Relaxed surfaces of SrBa3Ti6O13H (Cmmm)

Miller indices refer to the conventional cell with roughly a = 5.6 Å, b = 37.6 Å, c = 5.6 Å. A slab's termination, or an adsorbate's site, needn't be the most stable one. Unless it was free, the lattice is the bulk crystal's, which may come from another functional.

A (010) slab (6 Ba, 2 H, 26 O, 2 Sr and 12 Ti atoms), relaxed in r2SCAN:
48
Lattice="5.6491 0 0 0 5.6507 0 0 0 31.8797" pbc="T T F"
O 2.825 0 7.922
O 0 2.825 7.922
Ba 0 0 7.983
Ba 2.825 2.825 7.981
Ti 2.825 0 9.821
Ti 0 2.825 9.821
O 1.402 1.403 9.871
O 4.247 1.403 9.871
O 1.402 4.248 9.871
O 4.247 4.248 9.871
O 2.825 0 11.849
O 0 2.825 11.849
Sr 0 0 11.903
Ba 2.825 2.825 11.886
Ti 2.825 0 13.759
Ti 0 2.825 13.759
O 1.4 1.401 13.867
O 4.249 1.401 13.867
O 1.4 4.25 13.867
O 4.249 4.25 13.867
O 0 0 15.94
H 2.825 0 15.94
Ti 1.411 1.411 15.94
Ti 4.238 1.411 15.94
H 0 2.825 15.94
O 2.825 2.825 15.94
Ti 1.411 4.239 15.94
Ti 4.238 4.239 15.94
O 1.4 1.401 18.013
O 4.249 1.401 18.013
O 1.4 4.25 18.013
O 4.249 4.25 18.013
Ti 2.825 0 18.12
Ti 0 2.825 18.12
Sr 0 0 19.976
O 2.825 0 20.031
O 0 2.825 20.031
Ba 2.825 2.825 19.993
O 1.402 1.403 22.009
O 4.247 1.403 22.009
O 1.402 4.248 22.009
O 4.247 4.248 22.009
Ti 2.825 0 22.059
Ti 0 2.825 22.059
Ba 0 0 23.897
Ba 2.825 2.825 23.899
O 2.825 0 23.958
O 0 2.825 23.958

A (010) slab with Ba3SrTi6O11H beyond the crystal's formula (24 Ba, 8 H, 102 O, 8 Sr and 48 Ti atoms), relaxed in r2SCAN:
190
Lattice="5.6507 0 0 0 11.2981 0 0 0 50.6783" pbc="T T F"
O 0 2.786 7.929
O 0 8.513 7.929
Ba 0 0 7.988
O 2.825 0 7.952
Ba 2.825 2.698 7.962
Ba 0 5.649 7.962
Ba 2.825 8.6 7.962
O 1.453 4.285 9.748
O 4.198 4.285 9.748
O 1.453 7.013 9.748
O 4.198 7.013 9.748
Ti 0 2.814 9.811
Ti 0 8.484 9.811
Ti 2.825 0 9.899
O 1.397 1.413 9.896
O 4.253 1.413 9.896
O 1.397 9.885 9.896
O 4.253 9.885 9.896
Ti 2.825 5.649 10.069
O 2.825 0 11.843
O 0 2.921 11.819
O 0 8.377 11.819
Ba 2.825 2.803 11.923
O 2.825 5.649 11.865
Ba 2.825 8.495 11.923
Sr 0 0 11.95
Sr 0 5.649 12.056
Ti 2.825 0 13.811
O 1.394 1.407 13.843
O 4.257 1.407 13.843
Ti 0 2.834 13.771
Ti 0 8.464 13.771
O 1.394 9.892 13.843
O 4.257 9.892 13.843
O 1.394 4.248 13.872
O 4.256 4.248 13.872
Ti 2.825 5.649 13.911
O 1.394 7.05 13.872
O 4.256 7.05 13.872
O 0 0 15.932
H 2.825 0 15.912
Ti 1.415 1.406 15.928
Ti 4.236 1.406 15.928
H 0 2.822 15.931
O 2.825 2.821 15.944
Ti 1.418 4.241 15.944
Ti 4.233 4.241 15.944
Ti 1.418 7.057 15.944
Ti 4.233 7.057 15.944
H 0 8.477 15.931
O 2.825 8.478 15.944
Ti 1.415 9.892 15.928
Ti 4.236 9.892 15.928
O 0 5.649 15.958
H 2.825 5.649 15.952
O 1.399 1.401 18.005
O 4.252 1.401 18.005
O 1.401 4.247 18.019
O 4.25 4.247 18.019
O 1.401 7.051 18.019
O 4.25 7.051 18.019
O 1.399 9.897 18.005
O 4.252 9.897 18.005
Ti 2.825 0 18.108
Ti 0 2.822 18.122
Ti 2.825 5.649 18.127
Ti 0 8.476 18.122
Sr 0 0 19.988
O 2.825 0 20.029
O 0 2.819 20.028
Ba 2.825 2.821 19.996
Sr 0 5.649 19.991
O 2.825 5.649 20.037
O 0 8.48 20.028
Ba 2.825 8.477 19.996
Ti 2.825 0 22.039
O 1.401 1.402 21.995
O 4.249 1.402 21.995
Ti 0 2.823 22.046
O 1.401 4.246 21.995
O 4.25 4.246 21.995
Ti 2.825 5.649 22.044
O 1.401 7.052 21.995
O 4.25 7.052 21.995
Ti 0 8.475 22.046
O 1.401 9.896 21.995
O 4.249 9.896 21.995
Ba 0 0 23.906
Ba 2.825 2.823 23.908
Ba 0 5.649 23.906
Ba 2.825 8.475 23.908
O 2.825 0 23.974
O 0 2.824 23.98
O 2.825 5.649 23.977
O 0 8.475 23.98
O 0 0 26.704
O 2.825 2.824 26.698
O 0 5.649 26.702
O 2.825 8.475 26.698
Ba 2.825 0 26.772
Ba 0 2.823 26.77
Ba 2.825 5.649 26.772
Ba 0 8.475 26.77
Ti 0 0 28.64
Ti 2.825 2.823 28.633
Ti 0 5.649 28.634
Ti 2.825 8.475 28.633
O 1.424 1.402 28.684
O 4.227 1.402 28.684
O 1.424 4.246 28.683
O 4.227 4.246 28.683
O 1.424 7.052 28.683
O 4.227 7.052 28.683
O 1.424 9.896 28.684
O 4.227 9.896 28.684
O 0 0 30.649
O 0 5.649 30.641
Sr 2.825 0 30.69
Ba 0 2.821 30.682
O 2.825 2.819 30.65
Sr 2.825 5.649 30.687
Ba 0 8.477 30.682
O 2.825 8.48 30.65
Ti 0 0 32.57
Ti 2.825 2.822 32.556
Ti 0 5.649 32.551
Ti 2.825 8.476 32.556
O 1.426 1.401 32.673
O 4.224 1.401 32.673
O 1.425 4.247 32.66
O 4.226 4.247 32.66
O 1.425 7.051 32.66
O 4.226 7.051 32.66
O 1.426 9.897 32.673
O 4.224 9.897 32.673
O 2.825 0 34.746
O 0 2.821 34.734
H 2.825 2.822 34.748
Ti 1.408 4.241 34.735
Ti 4.243 4.241 34.735
H 0 5.649 34.726
O 2.825 5.649 34.72
Ti 1.408 7.057 34.735
Ti 4.243 7.057 34.735
O 0 8.478 34.734
H 2.825 8.477 34.748
H 0 0 34.767
Ti 1.411 1.406 34.75
Ti 4.24 1.406 34.75
Ti 1.411 9.892 34.75
Ti 4.24 9.892 34.75
O 1.432 1.407 36.835
O 4.219 1.407 36.835
O 1.431 4.248 36.806
O 4.22 4.248 36.806
Ti 0 5.649 36.768
O 1.431 7.05 36.806
O 4.22 7.05 36.806
O 1.432 9.892 36.835
O 4.219 9.892 36.835
Ti 0 0 36.867
Ti 2.825 2.834 36.907
Ti 2.825 8.464 36.907
Sr 2.825 5.649 38.623
Sr 2.825 0 38.728
O 0 0 38.835
Ba 0 2.803 38.756
O 0 5.649 38.813
Ba 0 8.495 38.756
O 2.825 2.921 38.86
O 2.825 8.377 38.86
Ti 0 5.649 40.609
Ti 0 0 40.779
O 1.428 1.413 40.782
O 4.223 1.413 40.782
O 1.428 9.885 40.782
O 4.223 9.885 40.782
Ti 2.825 2.814 40.867
O 1.373 4.285 40.931
O 4.278 4.285 40.931
O 1.373 7.013 40.931
O 4.278 7.013 40.931
Ti 2.825 8.484 40.867
O 0 0 42.727
Ba 2.825 0 42.691
Ba 0 2.698 42.716
O 2.825 2.786 42.75
Ba 2.825 5.649 42.716
O 2.825 8.513 42.75
Ba 0 8.6 42.716

A (010) slab with Ba3SrTi6O11H beyond the crystal's formula (24 Ba, 8 H, 102 O, 8 Sr and 48 Ti atoms), relaxed in r2SCAN:
190
Lattice="5.6507 0 0 0 11.2981 0 0 0 50.6783" pbc="T T F"
O 2.803 0.024 7.944
O 0.012 2.788 7.939
Ba 0.008 5.583 7.902
Ba 2.818 8.531 7.898
Ba 0.004 0.08 7.97
Ba 2.817 2.752 7.959
O 2.589 5.889 8.086
O 0.233 8.208 8.103
O 4.196 4.208 9.823
O 4.259 9.9 9.838
Ti 2.798 0.05 9.892
O 1.406 1.412 9.898
O 4.244 1.397 9.876
Ti 0.034 2.796 9.891
O 1.344 4.328 9.887
Ti 2.968 5.523 9.907
O 4.229 7.037 9.906
Ti 5.53 8.623 9.913
O 1.418 9.827 9.892
O 2.838 -0.001 11.833
O 5.631 2.829 11.837
O 2.684 5.734 11.787
O 0.108 8.303 11.774
Ba 2.816 2.812 11.97
Ba 2.848 8.5 11.993
Sr 0.006 0.067 12.059
Sr 0.005 5.604 12.112
Ti 5.643 2.825 13.839
O 4.236 4.26 13.839
Ti 2.806 5.662 13.842
Ti 0.021 8.452 13.834
O 1.403 9.895 13.845
O 4.272 9.89 13.824
Ti 2.829 11.296 13.827
O 1.397 1.397 13.856
O 4.25 1.398 13.864
O 1.39 4.251 13.864
O 1.403 7.045 13.887
O 4.252 7.041 13.85
Ti 1.411 1.41 15.94
Ti 4.239 1.41 15.941
O 2.824 2.823 15.944
H 5.648 2.824 15.928
Ti 1.409 4.236 15.94
Ti 4.235 4.238 15.929
H 2.826 5.648 15.928
O 5.649 5.648 15.946
Ti 4.241 7.061 15.93
H 0.002 8.474 15.918
O 2.829 8.474 15.941
Ti 1.415 9.886 15.929
Ti 4.243 9.884 15.918
O 0.001 11.296 15.939
H 2.828 11.295 15.92
Ti 1.412 7.061 15.952
O 1.401 1.399 18.013
O 4.25 1.399 18.012
O 1.401 4.248 18.014
O 4.249 4.247 18.008
O 1.402 7.049 18.019
O 4.25 7.05 18.01
O 1.402 9.897 18.007
O 4.251 9.897 18.002
Ti 0 2.825 18.12
Ti 2.83 5.647 18.121
Ti 5.647 8.477 18.118
Ti 2.826 11.294 18.117
Sr 0 0.002 19.99
O 0 2.823 20.03
Ba 2.825 2.822 19.996
O 2.83 5.647 20.03
Sr 0.003 5.651 19.989
Ba 2.824 8.473 19.996
O 5.649 8.477 20.029
O 2.828 11.295 20.028
Ti 2.824 0 22.044
O 1.403 1.4 21.993
O 4.25 1.401 21.994
Ti 5.65 2.826 22.043
O 1.403 4.247 21.994
O 4.25 4.246 21.996
Ti 2.825 5.649 22.044
O 1.403 7.05 21.992
O 4.25 7.051 21.994
Ti 5.649 8.475 22.043
O 1.402 9.896 21.994
O 4.25 9.895 21.996
Ba 0 0 23.904
Ba 2.825 2.824 23.907
Ba 0 5.649 23.904
Ba 2.825 8.474 23.907
O 2.826 -0.001 23.975
O 0.002 2.823 23.979
O 2.826 5.649 23.975
O 0.001 8.473 23.979
O 0 0.001 26.703
O 2.824 2.825 26.699
O 5.65 5.649 26.703
O 2.824 8.475 26.699
Ba 2.826 0 26.774
Ba 0.001 2.825 26.771
Ba 2.825 5.649 26.774
Ba 0 8.474 26.771
Ti 0.001 0 28.635
Ti 2.827 2.823 28.636
Ti 0 5.649 28.635
Ti 2.827 8.473 28.636
O 1.423 1.402 28.684
O 4.226 1.403 28.683
O 1.422 4.248 28.686
O 4.226 4.247 28.684
O 1.422 7.051 28.684
O 4.226 7.053 28.682
O 1.422 9.898 28.685
O 4.227 9.897 28.684
O 2.827 2.821 30.65
O 5.646 5.652 30.648
O 2.826 8.475 30.648
O 5.648 0.003 30.651
Ba 0.001 2.825 30.682
Sr 2.823 5.647 30.689
Ba 0 8.476 30.682
Sr 2.826 11.296 30.688
Ti 0 0.004 32.561
Ti 2.829 2.821 32.56
Ti 5.646 5.651 32.557
Ti 2.825 8.473 32.559
O 1.423 1.401 32.671
O 4.226 1.401 32.677
O 1.424 4.249 32.659
O 4.226 4.249 32.669
O 1.425 7.051 32.664
O 4.227 7.052 32.67
O 1.425 9.9 32.666
O 4.226 9.9 32.666
O 2.824 0.003 34.74
Ti 1.41 1.413 34.749
O 5.647 2.824 34.738
Ti 1.413 4.238 34.726
Ti 4.235 4.237 34.748
O 2.827 5.65 34.732
Ti 1.416 7.062 34.738
Ti 4.241 7.06 34.749
O 0.002 8.475 34.734
H 2.828 8.474 34.75
Ti 1.415 9.888 34.738
Ti 4.237 9.888 34.738
H 5.649 0.003 34.758
Ti 4.233 1.414 34.761
H 2.824 2.824 34.761
H 0 5.65 34.751
O 1.422 1.403 36.833
Ti 2.804 2.846 36.844
O 1.423 4.253 36.791
O 4.224 4.257 36.828
Ti 0.019 5.637 36.836
O 1.435 7.047 36.814
O 4.24 7.038 36.839
Ti 2.833 8.474 36.839
O 1.429 9.901 36.822
O 4.226 9.9 36.815
Ti 5.647 0.002 36.851
O 4.204 1.408 36.854
Sr 2.821 5.694 38.567
Sr 2.82 11.231 38.619
Ba 5.628 2.798 38.685
Ba 0.01 8.486 38.709
O 5.638 0.001 38.845
O 2.845 8.469 38.841
O 2.717 2.995 38.904
O 0.141 5.564 38.892
O 4.217 1.398 40.84
O 1.407 1.472 40.786
Ti 2.946 2.675 40.766
O 4.247 4.261 40.773
Ti 5.508 5.775 40.771
O 1.481 6.97 40.791
Ti 2.791 8.502 40.788
O 1.419 9.886 40.78
O 4.232 9.901 40.802
Ti 0.027 11.248 40.786
O 4.28 7.09 40.855
O 2.593 3.09 42.575
O 0.236 5.409 42.592
Ba 0.009 8.546 42.719
O 2.813 8.51 42.739
Ba 2.822 11.218 42.709
O 0.023 11.274 42.734
Ba 0.007 2.768 42.78
Ba 2.817 5.715 42.776
